Relaxed surfaces of CuAgBi2Cl8 (P2/c)

Miller indices refer to the conventional cell with roughly a = 6.6 Å, b = 13.8 Å, c = 6.6 Å, beta = 90.5°. A slab's termination, or an adsorbate's site, needn't be the most stable one. Unless it was free, the lattice is the bulk crystal's, which may come from another functional.

A (010) slab (2 Ag, 4 Bi, 16 Cl and 2 Cu atoms), relaxed in r2SCAN:
24
Lattice="6.5652 0 0 -0.007 6.6093 0 0 0 26.9138" pbc="T T F"
Cl 1.296 3.375 7.124
Cl 5.259 6.539 7.124
Ag 3.277 4.957 7.891
Bi -0.002 1.652 8.661
Cl 2.192 0.204 9.438
Cl 4.37 3.1 9.438
Cl 5.432 0.092 10.81
Cl 1.129 3.213 10.81
Bi 3.281 1.652 11.783
Cu -0.005 4.957 11.853
Cl 4.736 3.865 12.809
Cl 1.819 6.049 12.809
Cl 4.739 0.56 14.105
Cl 1.822 2.745 14.105
Cu -0.002 1.652 15.061
Bi 3.277 4.957 15.131
Cl 5.429 3.397 16.104
Cl 1.126 6.517 16.104
Cl 2.189 3.509 17.476
Cl 4.366 6.405 17.476
Bi -0.005 4.957 18.253
Ag 3.281 1.652 19.023
Cl 1.299 0.07 19.79
Cl 5.262 3.235 19.79

A (120) slab (6 Ag, 12 Bi, 48 Cl and 6 Cu atoms), relaxed in r2SCAN with the first 24 atoms held:
72
Lattice="6.6093 0 0 0.0139 18.8447 0 0 0 27.6305" pbc="T T F"
Cl 2.99 12.958 11.939
Cl 0.418 8.031 12.13
Cl 6.045 17.149 12.316
Cl 3.38 2.757 12.56
Cl 6.288 4.267 12.65
Ag 1.656 5.845 12.562
Cu 1.652 1.252 12.677
Bi 1.659 10.648 12.652
Bi 1.663 15.409 12.699
Cl 3.722 8.794 12.871
Cl 2.74 18.039 13.18
Cl 0.082 13.091 13.446
Cl 6.534 1.179 14.185
Cl 3.89 15.076 14.451
Cl 2.894 5.476 14.76
Bi 4.967 17.706 14.931
Bi 4.957 3.622 14.979
Cl 0.328 10.003 14.981
Cu 4.964 13.019 14.954
Ag 4.96 8.425 15.068
Cl 3.237 11.513 15.07
Cl 0.586 15.965 15.315
Cl 6.199 6.239 15.501
Cl 3.626 1.312 15.691
Cl 0.797 13.314 6.796
Cl 2.842 17.524 6.814
Cl 6.121 2.399 7.586
Cl 4.092 14.015 7.742
Cl 6.062 9.215 7.878
Cl 3.191 7.345 8.02
Bi 1.92 15.343 8.107
Bi 1.537 0.937 8.315
Cl 2.839 3.589 8.409
Ag 0.489 11.543 8.491
Cl 6.547 17.62 8.594
Cu 1.946 5.729 8.921
Cl 6.382 5.632 9.25
Cl 2.812 10.291 9.828
Cl 3.852 0.701 9.897
Bi 4.724 8.399 9.886
Ag 4.711 12.997 9.967
Bi 4.905 3.489 10.244
Cl 0.354 14.494 10.29
Cu 5.045 17.627 10.313
Cl 3.296 16.108 10.42
Cl 0.586 1.509 10.687
Cl 3.584 5.729 10.94
Cl 6.077 10.962 10.859
Cl 3.032 8.541 16.69
Cl 0.539 3.308 16.771
Cl 6.03 12.761 16.943
Cl 3.334 17.007 17.211
Cu 1.585 15.488 17.317
Cl 6.276 18.621 17.341
Bi 1.712 10.782 17.386
Ag 1.905 1.273 17.663
Bi 1.892 5.871 17.744
Cl 2.764 13.569 17.733
Cl 3.804 3.979 17.803
Cl 0.234 8.638 18.38
Cu 4.67 8.541 18.71
Cl 0.083 15.494 19.037
Ag 6.127 2.727 19.139
Cl 3.778 10.681 19.221
Bi 5.079 13.333 19.315
Bi 4.71 17.772 19.524
Cl 3.425 6.925 19.611
Cl 0.554 5.055 19.752
Cl 2.524 0.255 19.888
Cl 0.495 11.871 20.044
Cl 5.819 0.956 20.834
Cl 3.789 15.591 20.817

A (110) slab (4 Ag, 8 Bi, 32 Cl and 4 Cu atoms), relaxed in r2SCAN with the first 16 atoms held:
48
Lattice="6.6093 0 0 0.007 15.0272 0 0 0 25.7134" pbc="T T F"
Cl 3.633 5.44 11.622
Bi 4.96 2.875 11.668
Bi 1.659 10.485 11.715
Cl 0.082 13.054 11.704
Cl 3.883 0.226 12.036
Cl 0.418 7.836 12.04
Cl 3.722 8.793 12.505
Cl 0.579 1.342 12.578
Ag 1.656 5.896 13.136
Cu 4.964 13.457 13.159
Cl 6.288 4.425 13.713
Cl 3.237 12.064 13.741
Cl 3.38 2.963 14.101
Cl 0.328 10.603 14.129
Cu 1.652 1.57 14.684
Ag 4.96 9.131 14.707
Cl 5.89 7.865 7.535
Cl 2.964 0.252 7.758
Cl 0.209 13.647 7.999
Ag 1.442 6.988 8.067
Cu 5.008 14.813 8.163
Cl 3.519 5.696 8.251
Cl 2.811 9.058 9.296
Cl 6.085 1.604 9.362
Ag 5.146 12.506 9.497
Cu 2 4.908 9.698
Cl 2.724 2.666 10.044
Bi 4.943 7.596 10.007
Cl 6.108 10.154 9.965
Cl 2.747 12.41 9.976
Bi 1.676 0.07 10.133
Cl 6.463 4.934 10.114
Cl 6.049 13.709 15.158
Cl 3 6.256 15.299
Cl 2.794 14.852 15.642
Cl 6.348 7.194 15.742
Cl 6.566 1.953 16.129
Bi 5.132 4.327 16.382
Cl 3.179 9.52 16.484
Bi 1.634 11.969 16.458
Bi 4.949 14.894 17.184
Bi 1.847 7.246 17.338
Cl 0.281 10.318 17.84
Cl 3.868 2.625 17.918
Cl 0.721 4.768 17.897
Cl 3.832 12.528 17.992
Cl 0.597 13.78 18.303
Cl 4.05 6.117 18.419

A (021) slab (6 Ag, 12 Bi, 48 Cl and 6 Cu atoms), relaxed in r2SCAN with the first 24 atoms held:
72
Lattice="6.5652 0 0 -0.014 18.9063 0 0 0 27.7858" pbc="T T F"
Cl 1.788 4.661 11.955
Cl 4.435 9.486 12.214
Cl 5.429 0.4 12.41
Bi 3.277 2.321 12.74
Cl 1.435 14.743 12.724
Ag 3.267 16.515 12.725
Bi 3.274 6.921 12.863
Ag 3.27 11.633 12.877
Cl 5.102 13.406 12.878
Cl 1.122 8.842 13.193
Cl 2.102 18.662 13.389
Cl 4.763 4.581 13.647
Cl 5.099 16.477 14.497
Cl 1.126 2.608 14.667
Cl 2.106 12.249 15.039
Cl 4.759 7.778 15.143
Cu 6.553 9.334 15.125
Cu 6.556 4.529 15.203
Cl 1.785 6.085 15.185
Bi 6.549 14.007 15.178
Bi 6.546 18.762 15.15
Cl 4.438 1.614 15.289
Cl 5.419 11.255 15.661
Cl 1.431 16.293 15.83
Cl 4.513 15.943 6.56
Cl 1.905 0.404 6.932
Cl 4.16 4.427 6.956
Cl 1.385 10.081 7.875
Cl 4.986 8.586 8.077
Cl 1.589 14.266 8.246
Bi 3.055 17.006 8.238
Bi 2.982 2.504 8.324
Cl 0.971 4.148 8.408
Ag 2.849 11.985 8.548
Ag 3.784 6.303 8.565
Cl 4.855 0.072 8.71
Cl 5.201 12.012 9.329
Bi -0.004 9.319 9.935
Cl 2.008 7.487 10.093
Cl 0.864 16.895 10.224
Cl 4.17 15.733 10.334
Cl 4.718 3.182 10.443
Cu 0.03 4.698 10.421
Cu 6.36 18.868 10.417
Cl 1.695 1.406 10.531
Bi 0.05 14.085 10.502
Cl 5.345 6.553 10.871
Cl 1.449 11.844 11.025
Cl 1.772 9.225 16.575
Cl 4.422 14.237 16.996
Cl 5.51 4.844 17.197
Ag 3.474 2.396 17.447
Bi 3.075 7.082 17.424
Cl 5.142 17.761 17.495
Cl 1.226 0.832 17.557
Bi 2.923 11.687 17.956
Cl 1.102 13.685 17.992
Ag 2.854 16.056 18.018
Cl 2.522 4.387 18.697
Cl 4.441 9.151 18.703
Cu 0.047 9.175 18.944
Cl 1.159 7.238 19.197
Cu 5.043 14.614 19.153
Bi 0.028 3.468 19.457
Cl 4.562 1.619 19.719
Bi 6.54 18.41 19.717
Cl 1.307 10.815 19.774
Cl 4.255 12.611 19.969
Cl 2.31 17.33 20.064
Cl 5.605 16.07 20.663
Cl 1.14 1.684 21.124
Cl 5.811 4.978 21.198
